Relaxed structures from a DFT study of the reaction O-Ru(EtCp)* + H2O → O-Ru(OH)* + EtCpH (co-reactant's ligand exchange; following O-H* + Ru(EtCp)(dmpd) → O-Ru(EtCp)* + Hdmpd; the grafted Ru is bonded to one O and one OH of the surface; dmpd = 2,4-dimethylpentadienyl) on α-cristobalite SiO2(101) with 4.9 single silanols per nm²

They can include metastable forms and reference structures, such as a clean host or a free molecule. Learned potentials proposed many of the starting structures, and made any amorphous part.

A slab (H16O65RuSi32), relaxed in r2SCAN+rVV10 with the first 40 atoms held:
114
Lattice="12.8567 0 0 -2.0524 12.6918 0 0 0 27.5" pbc="T T F"
H 7.08 2.814 6
H 3.353 5.987 6
H -0.375 9.16 6
H 8.755 12.333 6
H 1.73 0.184 6.474
H 10.859 3.357 6.474
H 7.132 6.53 6.474
H 3.405 9.703 6.474
O 5.86 1.102 7.332
O 2.133 4.275 7.332
O 11.262 7.448 7.332
O 7.535 10.621 7.332
Si 6.589 2.542 7.355
Si 2.862 5.715 7.355
Si -0.866 8.888 7.355
Si 8.264 12.061 7.355
Si 2.254 0.295 7.843
O 9.267 0.518 7.773
Si 11.383 3.467 7.843
O 5.539 3.691 7.773
Si 7.656 6.64 7.843
O 1.812 6.864 7.773
Si 3.929 9.813 7.843
O 10.941 10.037 7.773
O 0 2.816 7.898
O 9.129 5.989 7.898
O 5.402 9.162 7.898
O 1.675 12.335 7.898
Si 5.232 0.017 8.345
O 2.383 1.84 8.29
Si 1.505 3.19 8.345
O 11.512 5.013 8.29
Si 10.634 6.363 8.345
O 7.785 8.186 8.29
Si 6.907 9.536 8.345
O 4.058 11.358 8.29
O 7.806 2.577 8.414
O 4.078 5.75 8.414
O 0.351 8.923 8.414
O 9.481 12.096 8.414
Si 5.381 4.894 8.849
Si 9.1 1.718 8.85
O 10.408 2.668 8.867
O 6.682 5.85 8.863
Si 1.649 8.065 8.857
O 2.956 9.016 8.862
Si 10.782 11.237 8.858
O -0.778 12.199 8.863
O 5.224 0.722 9.789
O 10.67 6.991 9.828
O 6.909 10.182 9.829
O 1.547 3.777 9.853
O 8.864 1.139 10.345
O 5.21 4.324 10.35
O 1.453 7.49 10.352
O 10.605 10.67 10.361
O 1.812 11.614 11.119
Si 4.567 0.364 11.21
O 9.278 5.268 11.237
O 5.555 8.441 11.238
O 0.063 2.131 11.275
Si 0.891 3.522 11.303
Si 10.029 6.705 11.275
Si 6.31 9.867 11.291
O -0.097 4.75 11.642
O 8.988 7.883 11.632
O 3.536 1.527 11.663
O 5.253 11.014 11.734
Si 9.397 1.301 11.863
Si 5.705 4.51 11.88
Si 1.956 7.702 11.882
Si -1.729 10.826 11.893
O 10.857 0.644 12.01
O 7.177 3.895 12.111
O 3.429 7.059 12.072
O -0.247 10.252 12.09
O 5.82 0.431 12.252
O 9.536 2.851 12.289
O 5.804 6.059 12.314
O 2.092 9.25 12.277
O -1.678 12.387 12.331
Si 12.379 1.057 12.361
Si 8.726 4.247 12.376
O 11.195 6.736 12.394
Si 4.962 7.436 12.373
O 7.5 9.912 12.38
Si 1.304 10.675 12.387
O 2.032 3.482 12.46
Si 5.035 12.243 12.742
O 8.375 0.506 12.85
Si 3.402 2.688 12.776
O 4.646 3.708 12.8
Si -0.334 5.892 12.768
O 0.929 6.892 12.843
Si 8.803 9.032 12.761
O 10.094 9.999 12.83
O 1.618 11.453 13.716
O 12.51 1.783 13.818
O 8.943 4.934 13.838
O 5.111 8.153 13.828
H 9.849 4.909 14.176
O -0.684 5.18 14.193
H 5.999 8.167 14.206
O 8.444 8.347 14.193
O 4.558 11.715 14.244
O 3.321 1.998 14.289
H 4.369 10.769 14.321
H -0.288 4.318 14.357
H 8.787 7.463 14.36
Ru 4.762 0.327 14.463
H -0.006 1.249 14.539
H 3.868 2.487 14.942
O 5.55 1.798 15.45
H 6.461 1.733 15.747

A slab (H16O65RuSi32, net moment 2 μB), relaxed in r2SCAN+rVV10 with the first 40 atoms held:
114
Lattice="12.8567 0 0 -2.0524 12.6918 0 0 0 27.5" pbc="T T F"
H 7.08 2.814 6
H 3.353 5.987 6
H -0.375 9.16 6
H 8.755 12.333 6
H 1.73 0.184 6.474
H 10.859 3.357 6.474
H 7.132 6.53 6.474
H 3.405 9.703 6.474
O 5.86 1.102 7.332
O 2.133 4.275 7.332
O 11.262 7.448 7.332
O 7.535 10.621 7.332
Si 6.589 2.542 7.355
Si 2.862 5.715 7.355
Si -0.866 8.888 7.355
Si 8.264 12.061 7.355
Si 2.254 0.295 7.843
O 9.267 0.518 7.773
Si 11.383 3.467 7.843
O 5.539 3.691 7.773
Si 7.656 6.64 7.843
O 1.812 6.864 7.773
Si 3.929 9.813 7.843
O 10.941 10.037 7.773
O 0 2.816 7.898
O 9.129 5.989 7.898
O 5.402 9.162 7.898
O 1.675 12.335 7.898
Si 5.232 0.017 8.345
O 2.383 1.84 8.29
Si 1.505 3.19 8.345
O 11.512 5.013 8.29
Si 10.634 6.363 8.345
O 7.785 8.186 8.29
Si 6.907 9.536 8.345
O 4.058 11.358 8.29
O 7.806 2.577 8.414
O 4.078 5.75 8.414
O 0.351 8.923 8.414
O 9.481 12.096 8.414
Si 5.381 4.894 8.849
Si 9.1 1.718 8.851
O 10.408 2.668 8.867
O 6.682 5.85 8.863
Si 1.649 8.065 8.857
O 2.956 9.016 8.862
Si 10.781 11.237 8.857
O -0.777 12.198 8.864
O 5.226 0.713 9.794
O 10.668 6.991 9.828
O 6.915 10.184 9.827
O 1.547 3.778 9.853
O 8.864 1.14 10.345
O 5.212 4.326 10.351
O 1.454 7.492 10.354
O 10.597 10.669 10.359
Si 4.574 0.374 11.221
O 9.277 5.269 11.238
O 5.546 8.449 11.229
O 1.817 11.624 11.153
O 0.066 2.13 11.273
Si 0.89 3.524 11.302
Si 10.027 6.706 11.274
Si 6.307 9.873 11.284
O -0.101 4.75 11.639
O 8.984 7.884 11.631
O 3.546 1.544 11.66
O 5.252 11.027 11.713
Si 9.399 1.302 11.863
Si 5.705 4.519 11.88
Si 1.954 7.704 11.885
Si -1.736 10.824 11.889
O 10.86 0.646 12.007
O 7.175 3.9 12.117
O 3.428 7.064 12.076
O -0.255 10.243 12.076
O 5.829 0.449 12.263
O 9.533 2.851 12.289
O 5.808 6.07 12.307
O 2.087 9.252 12.284
O -1.677 12.384 12.329
Si 12.382 1.056 12.359
Si 8.725 4.249 12.378
O 11.192 6.738 12.394
Si 4.962 7.444 12.368
O 7.491 9.913 12.379
Si 1.289 10.671 12.401
O 2.028 3.487 12.461
Si 5.039 12.244 12.737
Si 3.402 2.7 12.778
O 4.64 3.728 12.803
Si -0.337 5.892 12.766
O 0.927 6.89 12.843
Si 8.795 9.033 12.76
O 10.086 10.001 12.83
O 8.383 0.503 12.853
O 12.514 1.781 13.816
O 8.946 4.935 13.84
O 5.119 8.167 13.821
O 1.563 11.43 13.75
H 9.854 4.912 14.174
O -0.689 5.18 14.19
H 6.009 8.174 14.196
O 8.434 8.348 14.191
O 4.564 11.687 14.227
O 3.33 2.011 14.289
H 4.422 10.732 14.302
H -0.287 4.322 14.359
H 8.779 7.466 14.36
Ru 4.743 0.281 14.471
H -0.01 1.245 14.539
H 3.926 2.475 14.918
O 5.598 1.775 15.365
H 6.517 1.698 15.636

A slab (H16O65RuSi32), relaxed in r2SCAN+rVV10 with the first 40 atoms held:
114
Lattice="12.8567 0 0 -2.0524 12.6918 0 0 0 27.5" pbc="T T F"
H 7.08 2.814 6
H 3.353 5.987 6
H -0.375 9.16 6
H 8.755 12.333 6
H 1.73 0.184 6.474
H 10.859 3.357 6.474
H 7.132 6.53 6.474
H 3.405 9.703 6.474
O 5.86 1.102 7.332
O 2.133 4.275 7.332
O 11.262 7.448 7.332
O 7.535 10.621 7.332
Si 6.589 2.542 7.355
Si 2.862 5.715 7.355
Si -0.866 8.888 7.355
Si 8.264 12.061 7.355
Si 2.254 0.295 7.843
O 9.267 0.518 7.773
Si 11.383 3.467 7.843
O 5.539 3.691 7.773
Si 7.656 6.64 7.843
O 1.812 6.864 7.773
Si 3.929 9.813 7.843
O 10.941 10.037 7.773
O 0 2.816 7.898
O 9.129 5.989 7.898
O 5.402 9.162 7.898
O 1.675 12.335 7.898
Si 5.232 0.017 8.345
O 2.383 1.84 8.29
Si 1.505 3.19 8.345
O 11.512 5.013 8.29
Si 10.634 6.363 8.345
O 7.785 8.186 8.29
Si 6.907 9.536 8.345
O 4.058 11.358 8.29
O 7.806 2.577 8.414
O 4.078 5.75 8.414
O 0.351 8.923 8.414
O 9.481 12.096 8.414
Si 9.101 1.719 8.849
O 10.409 2.669 8.867
Si 5.379 4.893 8.852
O 6.682 5.848 8.864
Si 1.65 8.068 8.857
O 2.958 9.015 8.861
Si 10.781 11.235 8.857
O -0.782 12.202 8.862
O 5.264 0.709 9.792
O 10.668 6.996 9.826
O 6.9 10.18 9.83
O 1.524 3.76 9.864
O 8.874 1.141 10.343
O 5.194 4.327 10.354
O 1.453 7.517 10.361
O 10.599 10.654 10.354
O 1.696 11.622 10.991
Si 4.497 0.342 11.154
O 9.261 5.282 11.229
O 0.01 2.171 11.338
Si 0.878 3.541 11.326
Si 10.013 6.718 11.268
O 5.549 8.443 11.252
Si 6.294 9.878 11.293
O 3.516 1.561 11.549
O 8.971 7.898 11.617
O -0.063 4.802 11.668
O 5.241 11.03 11.729
Si 9.35 1.318 11.876
Si 5.677 4.502 11.891
Si 1.943 7.768 11.89
Si 11.098 10.833 11.89
O 10.799 0.645 12.096
O 7.16 3.913 12.113
O 3.405 7.113 12.106
O -0.28 10.266 12.124
O 5.67 0.303 12.286
O 9.512 2.869 12.288
O 5.749 6.049 12.335
O 2.085 9.324 12.263
Si 1.269 10.74 12.332
O -1.721 12.402 12.291
Si 12.332 1.066 12.389
Si 8.708 4.269 12.374
O 11.17 6.751 12.395
Si 4.948 7.45 12.394
O 7.482 9.926 12.384
O 2.025 3.464 12.478
Si 3.398 2.647 12.74
O 8.273 0.559 12.827
O 4.645 3.657 12.807
Si -0.336 5.952 12.779
Si 8.78 9.037 12.757
O 10.065 10.012 12.833
Si 4.976 12.238 12.759
O 0.902 6.981 12.853
O 1.591 11.617 13.598
O 8.929 4.966 13.83
O 5.119 8.17 13.845
O 12.534 1.749 13.863
O 3.322 1.868 14.199
H 9.831 4.934 14.176
O -0.686 5.269 14.217
H 6.012 8.189 14.211
O 8.421 8.338 14.181
H 8.751 7.446 14.335
H 4.338 10.729 14.318
O 4.583 11.666 14.27
Ru 4.893 0.348 14.404
H 2.479 1.459 14.431
H -0.148 4.524 14.498
H 12.19 1.263 14.616
O 4.885 0.86 16.22
H 5.426 0.293 16.782

A slab (H16O65RuSi32), relaxed in r2SCAN+rVV10 with the first 40 atoms held:
114
Lattice="12.8567 0 0 -2.0524 12.6918 0 0 0 27.5" pbc="T T F"
H 7.08 2.814 6
H 3.353 5.987 6
H -0.375 9.16 6
H 8.755 12.333 6
H 1.73 0.184 6.474
H 10.859 3.357 6.474
H 7.132 6.53 6.474
H 3.405 9.703 6.474
O 5.86 1.102 7.332
O 2.133 4.275 7.332
O 11.262 7.448 7.332
O 7.535 10.621 7.332
Si 6.589 2.542 7.355
Si 2.862 5.715 7.355
Si -0.866 8.888 7.355
Si 8.264 12.061 7.355
Si 2.254 0.295 7.843
O 9.267 0.518 7.773
Si 11.383 3.467 7.843
O 5.539 3.691 7.773
Si 7.656 6.64 7.843
O 1.812 6.864 7.773
Si 3.929 9.813 7.843
O 10.941 10.037 7.773
O 0 2.816 7.898
O 9.129 5.989 7.898
O 5.402 9.162 7.898
O 1.675 12.335 7.898
Si 5.232 0.017 8.345
O 2.383 1.84 8.29
Si 1.505 3.19 8.345
O 11.512 5.013 8.29
Si 10.634 6.363 8.345
O 7.785 8.186 8.29
Si 6.907 9.536 8.345
O 4.058 11.358 8.29
O 7.806 2.577 8.414
O 4.078 5.75 8.414
O 0.351 8.923 8.414
O 9.481 12.096 8.414
Si 9.102 1.719 8.848
O 10.409 2.67 8.867
Si 5.379 4.893 8.853
O 6.682 5.848 8.864
Si 1.65 8.068 8.857
O 2.958 9.015 8.86
Si 10.781 11.235 8.856
O -0.781 12.201 8.862
O 5.26 0.714 9.79
O 10.669 6.996 9.826
O 6.897 10.18 9.831
O 1.525 3.769 9.859
O 8.881 1.139 10.343
O 5.196 4.324 10.355
O 1.456 7.512 10.359
O 10.598 10.65 10.35
O 1.729 11.624 11.021
Si 4.517 0.353 11.167
O 9.263 5.285 11.23
O 0.03 2.171 11.338
Si 0.882 3.55 11.322
Si 10.016 6.721 11.268
O 5.558 8.439 11.258
Si 6.299 9.875 11.296
O 3.522 1.561 11.567
O 8.975 7.902 11.618
O -0.071 4.802 11.665
O 5.241 11.023 11.741
Si 9.37 1.318 11.872
Si 5.686 4.496 11.889
Si 1.952 7.759 11.887
Si -1.745 10.827 11.882
O 10.82 0.648 12.089
O 7.169 3.904 12.107
O 3.413 7.1 12.098
O -0.266 10.256 12.104
O 5.71 0.348 12.281
O 9.527 2.87 12.282
O 5.762 6.043 12.332
O 2.096 9.313 12.264
Si 1.281 10.729 12.348
O -1.7 12.397 12.279
Si 12.354 1.061 12.384
Si 8.715 4.265 12.371
O 11.172 6.754 12.395
Si 4.955 7.441 12.395
O 7.491 9.932 12.382
O 2.035 3.489 12.468
Si 3.396 2.662 12.745
O 8.302 0.553 12.829
O 4.657 3.653 12.813
Si -0.335 5.953 12.778
Si 8.789 9.042 12.757
O 10.078 10.013 12.831
Si 4.995 12.246 12.753
O 0.911 6.972 12.851
O 1.599 11.587 13.624
O 8.932 4.957 13.831
O 5.119 8.153 13.849
O 12.564 1.733 13.862
O 3.288 1.903 14.214
H 9.832 4.922 14.18
O -0.688 5.276 14.218
H 6.011 8.174 14.218
O 8.43 8.348 14.183
H 8.774 7.464 14.348
H 4.313 10.796 14.343
O 4.587 11.723 14.277
Ru 4.872 0.4 14.437
H 2.432 1.511 14.43
H -0.117 4.571 14.534
H 12.218 1.245 14.613
O 5.024 1.057 16.208
H 5.65 0.551 16.741

A slab (H16O65RuSi32, net moment 2 μB), relaxed in r2SCAN+rVV10 with the first 40 atoms held:
114
Lattice="12.8567 0 0 -2.0524 12.6918 0 0 0 27.5" pbc="T T F"
H 7.08 2.814 6
H 3.353 5.987 6
H -0.375 9.16 6
H 8.755 12.333 6
H 1.73 0.184 6.474
H 10.859 3.357 6.474
H 7.132 6.53 6.474
H 3.405 9.703 6.474
O 5.86 1.102 7.332
O 2.133 4.275 7.332
O 11.262 7.448 7.332
O 7.535 10.621 7.332
Si 6.589 2.542 7.355
Si 2.862 5.715 7.355
Si -0.866 8.888 7.355
Si 8.264 12.061 7.355
Si 2.254 0.295 7.843
O 9.267 0.518 7.773
Si 11.383 3.467 7.843
O 5.539 3.691 7.773
Si 7.656 6.64 7.843
O 1.812 6.864 7.773
Si 3.929 9.813 7.843
O 10.941 10.037 7.773
O 0 2.816 7.898
O 9.129 5.989 7.898
O 5.402 9.162 7.898
O 1.675 12.335 7.898
Si 5.232 0.017 8.345
O 2.383 1.84 8.29
Si 1.505 3.19 8.345
O 11.512 5.013 8.29
Si 10.634 6.363 8.345
O 7.785 8.186 8.29
Si 6.907 9.536 8.345
O 4.058 11.358 8.29
O 7.806 2.577 8.414
O 4.078 5.75 8.414
O 0.351 8.923 8.414
O 9.481 12.096 8.414
Si 9.102 1.719 8.85
O 10.409 2.669 8.867
Si 5.378 4.891 8.857
O 6.682 5.846 8.864
Si 1.651 8.069 8.86
O 2.959 9.016 8.86
Si 10.78 11.235 8.853
O -0.78 12.198 8.865
O 5.247 0.721 9.783
O 10.669 6.993 9.827
O 6.91 10.18 9.829
O 1.53 3.784 9.852
O 8.892 1.14 10.349
O 10.576 10.643 10.34
O 5.197 4.329 10.364
O 1.461 7.536 10.372
O 1.811 11.639 11.13
Si 4.573 0.385 11.199
O 9.27 5.277 11.236
O 0.068 2.167 11.327
Si 0.892 3.562 11.314
Si 10.018 6.714 11.27
O 5.572 8.434 11.252
Si 6.311 9.87 11.292
O 3.55 1.575 11.585
O 8.976 7.895 11.622
O -0.08 4.799 11.659
O 5.251 11.019 11.722
Si 9.401 1.314 11.874
Si 5.687 4.495 11.902
Si 1.956 7.768 11.904
Si -1.74 10.812 11.861
O -0.259 10.232 12.033
O 10.86 0.661 12.075
O 7.171 3.902 12.109
O 3.422 7.113 12.102
O 5.827 0.45 12.24
O 9.531 2.864 12.296
O 5.766 6.044 12.343
O 2.093 9.312 12.327
O -1.672 12.381 12.257
Si 12.397 1.052 12.368
Si 8.716 4.26 12.378
O 11.176 6.754 12.397
Si 4.965 7.445 12.396
O 7.501 9.931 12.381
Si 1.259 10.721 12.396
O 2.044 3.518 12.458
Si 5.032 12.252 12.727
O 8.377 0.51 12.848
Si 3.394 2.678 12.757
O 4.655 3.663 12.833
Si -0.333 5.949 12.776
Si 8.798 9.04 12.757
O 10.091 10.006 12.826
O 0.919 6.958 12.854
O 1.434 11.554 13.719
O 8.935 4.954 13.836
O 5.14 8.171 13.844
O -0.223 1.708 13.854
O 3.196 1.899 14.213
H 9.837 4.921 14.182
O -0.687 5.27 14.215
H 6.03 8.164 14.219
O 8.44 8.352 14.187
O 4.558 11.726 14.227
H 2.304 1.546 14.339
H 4.437 10.774 14.34
H 8.78 7.466 14.352
Ru 4.756 0.339 14.452
H -0.097 4.588 14.546
H 12.28 1.215 14.599
O 5.824 1.733 15.226
H 6.749 1.486 15.347

A slab (H16O65RuSi32), relaxed in r2SCAN+rVV10 with the first 40 atoms held:
114
Lattice="12.8567 0 0 -2.0524 12.6918 0 0 0 27.5" pbc="T T F"
H 7.08 2.814 6
H 3.353 5.987 6
H -0.375 9.16 6
H 8.755 12.333 6
H 1.73 0.184 6.474
H 10.859 3.357 6.474
H 7.132 6.53 6.474
H 3.405 9.703 6.474
O 5.86 1.102 7.332
O 2.133 4.275 7.332
O 11.262 7.448 7.332
O 7.535 10.621 7.332
Si 6.589 2.542 7.355
Si 2.862 5.715 7.355
Si -0.866 8.888 7.355
Si 8.264 12.061 7.355
Si 2.254 0.295 7.843
O 9.267 0.518 7.773
Si 11.383 3.467 7.843
O 5.539 3.691 7.773
Si 7.656 6.64 7.843
O 1.812 6.864 7.773
Si 3.929 9.813 7.843
O 10.941 10.037 7.773
O 0 2.816 7.898
O 9.129 5.989 7.898
O 5.402 9.162 7.898
O 1.675 12.335 7.898
Si 5.232 0.017 8.345
O 2.383 1.84 8.29
Si 1.505 3.19 8.345
O 11.512 5.013 8.29
Si 10.634 6.363 8.345
O 7.785 8.186 8.29
Si 6.907 9.536 8.345
O 4.058 11.358 8.29
O 7.806 2.577 8.414
O 4.078 5.75 8.414
O 0.351 8.923 8.414
O 9.481 12.096 8.414
Si 5.375 4.894 8.846
Si 9.1 1.72 8.851
O 10.408 2.668 8.867
O 6.682 5.843 8.865
Si 1.65 8.065 8.851
O 2.956 9.016 8.861
Si 10.785 11.238 8.859
O -0.78 12.204 8.86
O 5.269 0.711 9.792
O 10.68 6.966 9.84
O 6.913 10.161 9.844
O 1.525 3.777 9.854
O 8.861 1.153 10.348
O 5.14 4.329 10.339
O 1.451 7.476 10.336
O 10.64 10.672 10.368
O 1.711 11.632 11.018
Si 4.526 0.344 11.165
O 5.569 8.405 11.247
O 0.025 2.174 11.306
Si 0.885 3.549 11.319
O 9.26 5.283 11.285
Si 10.057 6.693 11.298
Si 6.32 9.833 11.307
O 3.543 1.554 11.577
O 9.027 7.895 11.632
O -0.077 4.79 11.676
O 5.272 10.98 11.769
Si 9.366 1.31 11.876
Si 5.682 4.474 11.853
Si 1.97 7.725 11.852
Si -1.703 10.865 11.901
O 10.825 0.644 12.03
O 7.151 3.827 11.964
O 3.429 7.044 12.041
O 2.134 9.285 12.184
O -0.231 10.289 12.165
O 5.713 0.282 12.281
O 9.502 2.852 12.333
O 5.808 6.017 12.322
Si 1.342 10.702 12.339
O -1.688 12.428 12.318
Si 12.344 1.086 12.374
O 2.052 3.489 12.446
Si 8.663 4.232 12.37
O 11.206 6.715 12.43
Si 4.96 7.395 12.367
O 7.5 9.84 12.414
Si 3.404 2.664 12.739
O 8.316 0.517 12.833
O 4.654 3.675 12.813
Si -0.282 5.928 12.818
O 0.932 6.988 12.842
Si 8.858 9.037 12.761
O 10.113 10.042 12.84
Si 5.011 12.211 12.771
O 1.785 11.467 13.641
O 12.461 1.811 13.829
O 5.072 8.095 13.834
O 8.794 4.833 13.868
H 8.608 5.765 14.018
O 3.285 1.816 14.154
O 8.623 8.306 14.207
O -0.379 5.279 14.293
H 5.936 8.107 14.255
H 4.215 10.801 14.328
O 4.589 11.696 14.294
Ru 4.88 0.386 14.353
H 12.08 4.407 14.369
H 12.553 1.254 14.603
H 9.316 8.402 14.863
H 3.322 2.239 15.026
O 4.736 1.102 16.113
H 5.244 0.668 16.806

A slab (H16O65RuSi32), relaxed in r2SCAN+rVV10 with the first 40 atoms held:
114
Lattice="12.8567 0 0 -2.0524 12.6918 0 0 0 27.5" pbc="T T F"
H 7.08 2.814 6
H 3.353 5.987 6
H -0.375 9.16 6
H 8.755 12.333 6
H 1.73 0.184 6.474
H 10.859 3.357 6.474
H 7.132 6.53 6.474
H 3.405 9.703 6.474
O 5.86 1.102 7.332
O 2.133 4.275 7.332
O 11.262 7.448 7.332
O 7.535 10.621 7.332
Si 6.589 2.542 7.355
Si 2.862 5.715 7.355
Si -0.866 8.888 7.355
Si 8.264 12.061 7.355
Si 2.254 0.295 7.843
O 9.267 0.518 7.773
Si 11.383 3.467 7.843
O 5.539 3.691 7.773
Si 7.656 6.64 7.843
O 1.812 6.864 7.773
Si 3.929 9.813 7.843
O 10.941 10.037 7.773
O 0 2.816 7.898
O 9.129 5.989 7.898
O 5.402 9.162 7.898
O 1.675 12.335 7.898
Si 5.232 0.017 8.345
O 2.383 1.84 8.29
Si 1.505 3.19 8.345
O 11.512 5.013 8.29
Si 10.634 6.363 8.345
O 7.785 8.186 8.29
Si 6.907 9.536 8.345
O 4.058 11.358 8.29
O 7.806 2.577 8.414
O 4.078 5.75 8.414
O 0.351 8.923 8.414
O 9.481 12.096 8.414
Si 5.377 4.894 8.845
Si 9.101 1.718 8.855
O 10.407 2.67 8.867
O 6.682 5.845 8.865
Si 1.65 8.066 8.852
O 2.957 9.016 8.861
Si 10.783 11.237 8.855
O -0.777 12.199 8.863
O 5.241 0.729 9.785
O 10.676 6.971 9.837
O 6.919 10.164 9.841
O 1.534 3.785 9.852
O 5.16 4.33 10.341
O 1.453 7.485 10.342
O 8.879 1.146 10.355
O 10.619 10.651 10.351
O 1.849 11.593 11.087
Si 4.593 0.345 11.201
O 5.601 8.391 11.246
O 0.078 2.123 11.271
Si 0.89 3.522 11.31
O 9.273 5.267 11.276
Si 10.062 6.682 11.295
Si 6.341 9.825 11.306
O 3.551 1.492 11.662
O -0.088 4.744 11.687
O 9.025 7.872 11.651
O 5.28 10.96 11.771
Si 9.409 1.293 11.879
Si 5.701 4.467 11.856
Si 1.988 7.693 11.859
Si -1.679 10.837 11.867
O 10.872 0.642 12.025
O 7.169 3.821 11.987
O 3.455 7.021 12.014
O -0.204 10.24 12.063
O 5.846 0.398 12.242
O 2.151 9.24 12.249
O 9.524 2.836 12.335
O 5.83 6.006 12.337
O -1.625 12.399 12.269
Si 12.396 1.049 12.364
O 2.049 3.454 12.45
Si 8.69 4.217 12.369
O 11.223 6.703 12.413
Si 4.98 7.384 12.361
O 7.529 9.849 12.403
Si 1.349 10.656 12.359
Si 3.411 2.657 12.766
O 4.665 3.663 12.802
Si -0.281 5.9 12.816
O 0.969 6.916 12.839
Si 8.879 9.035 12.763
O 10.148 10.023 12.829
Si 5.054 12.212 12.751
O 8.394 0.472 12.852
O 1.665 11.437 13.686
O 5.076 8.097 13.824
O 12.445 1.687 13.856
O 8.864 4.822 13.866
H 8.64 5.745 14.025
O 8.648 8.31 14.212
H 0.442 1.754 14.293
O 3.292 1.955 14.275
O -0.402 5.283 14.304
H 5.929 8.072 14.269
H 4.333 10.771 14.326
O 4.566 11.708 14.259
Ru 4.772 0.324 14.458
H 11.755 4.643 14.459
H 9.261 8.532 14.916
H 3.779 2.459 14.961
O 5.513 1.787 15.486
H 6.416 1.726 15.808

A slab (H16O65RuSi32, net moment 2 μB), relaxed in r2SCAN+rVV10 with the first 40 atoms held:
114
Lattice="12.8567 0 0 -2.0524 12.6918 0 0 0 27.5" pbc="T T F"
H 7.08 2.814 6
H 3.353 5.987 6
H -0.375 9.16 6
H 8.755 12.333 6
H 1.73 0.184 6.474
H 10.859 3.357 6.474
H 7.132 6.53 6.474
H 3.405 9.703 6.474
O 5.86 1.102 7.332
O 2.133 4.275 7.332
O 11.262 7.448 7.332
O 7.535 10.621 7.332
Si 6.589 2.542 7.355
Si 2.862 5.715 7.355
Si -0.866 8.888 7.355
Si 8.264 12.061 7.355
Si 2.254 0.295 7.843
O 9.267 0.518 7.773
Si 11.383 3.467 7.843
O 5.539 3.691 7.773
Si 7.656 6.64 7.843
O 1.812 6.864 7.773
Si 3.929 9.813 7.843
O 10.941 10.037 7.773
O 0 2.816 7.898
O 9.129 5.989 7.898
O 5.402 9.162 7.898
O 1.675 12.335 7.898
Si 5.232 0.017 8.345
O 2.383 1.84 8.29
Si 1.505 3.19 8.345
O 11.512 5.013 8.29
Si 10.634 6.363 8.345
O 7.785 8.186 8.29
Si 6.907 9.536 8.345
O 4.058 11.358 8.29
O 7.806 2.577 8.414
O 4.078 5.75 8.414
O 0.351 8.923 8.414
O 9.481 12.096 8.414
Si 5.377 4.895 8.845
Si 9.101 1.718 8.855
O 10.407 2.669 8.867
O 6.683 5.846 8.865
Si 1.65 8.066 8.853
O 2.957 9.016 8.861
Si 10.783 11.237 8.854
O -0.777 12.198 8.863
O 5.242 0.721 9.789
O 10.673 6.972 9.837
O 6.926 10.166 9.838
O 1.534 3.786 9.852
O 5.164 4.332 10.342
O 1.452 7.486 10.343
O 8.878 1.147 10.355
O 10.613 10.652 10.35
O 1.854 11.604 11.124
Si 4.6 0.356 11.213
O 5.59 8.401 11.236
O 0.079 2.122 11.268
Si 0.887 3.523 11.309
O 9.27 5.268 11.276
Si 10.058 6.684 11.294
Si 6.338 9.831 11.3
O 9.02 7.874 11.65
O 3.561 1.511 11.661
O -0.094 4.744 11.684
O 5.279 10.973 11.749
Si 9.411 1.293 11.879
Si 5.701 4.478 11.858
Si 1.985 7.692 11.861
Si -1.684 10.836 11.865
O 10.873 0.643 12.02
O 7.166 3.827 11.997
O 3.453 7.023 12.015
O -0.212 10.234 12.054
O 5.857 0.419 12.251
O 9.521 2.837 12.335
O 5.834 6.02 12.331
O 2.145 9.24 12.254
O -1.625 12.399 12.268
Si 12.397 1.049 12.362
Si 8.69 4.219 12.372
O 11.22 6.706 12.412
Si 4.978 7.393 12.355
O 7.519 9.848 12.403
Si 1.336 10.651 12.375
O 2.04 3.454 12.454
Si 5.059 12.214 12.744
Si 3.41 2.671 12.771
O 4.655 3.688 12.803
Si -0.286 5.899 12.814
O 0.967 6.912 12.838
Si 8.872 9.036 12.761
O 10.14 10.027 12.827
O 8.402 0.469 12.857
O 1.619 11.407 13.725
O 5.078 8.114 13.816
O 12.44 1.688 13.853
O 8.874 4.823 13.868
H 8.648 5.745 14.028
O 8.643 8.31 14.21
O 4.569 11.68 14.241
H 0.436 1.787 14.285
O 3.307 1.974 14.279
O -0.411 5.281 14.302
H 5.929 8.078 14.262
H 4.374 10.733 14.302
Ru 4.756 0.28 14.463
H 11.728 4.661 14.46
H 3.866 2.449 14.932
H 9.251 8.539 14.916
O 5.575 1.785 15.37
H 6.493 1.722 15.65
